Crystal record: Ta8Co3NiAl12 (R-3m)

Ta8Co3NiAl12 was modelled from Ta2NiAl3 (R-3m; itself a constructed crystal) by replacing 75% of the Ni by Co in an ordered pattern.

Method
The geometry is from r2SCAN (VASP, 450 eV cutoff) under symmetry constraints. Values from the machine-learned potential MACE-MPA-0 and BEEF-vdW (VASP) follow a separate relaxation.

Computing times, on virtual CPUs of a shared Intel Xeon server
Method | k-points | One run
r2SCAN (VASP) | 4×4×4 | 4.6 min on 12 CPUs
BEEF-vdW (VASP) | 4×4×4 | 3.1 min on 12 CPUs
MACE-MPA-0 | n/a | 1 s on 1 CPU
One run is the wall time to compute the 24-atom cell from scratch, at fixed geometry with those k-points, plus any analysis of its bands, orbitals and charges, which differs between methods.

The properties listed below are for a state with no moment on Co or Ni. BEEF-vdW is a GGA with nonlocal correlation for dispersion forces, fitted with surface chemistry in mind. The density of states is a broadened average over interpolated bands, and can be 20% or more from the value at the Fermi level itself.

Structure
Trigonal, R-3m (No. 166, hexagonal axes), with a = 10.134 Å, c = 11.777 Å
Al 18h (0.0836, 0.1673, 0.1673), 18g (0, 0.2502, 1/2)
Co 9e (0, 1/2, 0)
Ni 3a (0, 0, 0)
Ta 18h (0.3339, 0.1670, 0.0439), 6c (0, 0, 0.3768)

Properties
Method | Formation energy (eV/atom) | Volume per atom (Å³) | Bulk modulus (GPa) | Density of states within 0.4 eV of E_F (states/eV per atom)
r2SCAN | −0.449 | 14.55 | n/a | 0.70
MACE-MPA-0 | −0.423 | 14.80 | 182 | n/a
BEEF-vdW | −0.423 | 14.83 | n/a | 0.76

It has no band gap in r2SCAN, and the states at the Fermi level are mainly Ta d and Co d. The force field EAM disagrees on the bulk modulus, giving 126 GPa.

Stability
At 0 K, MACE-MPA-0 finds no imaginary vibration at the zone centre.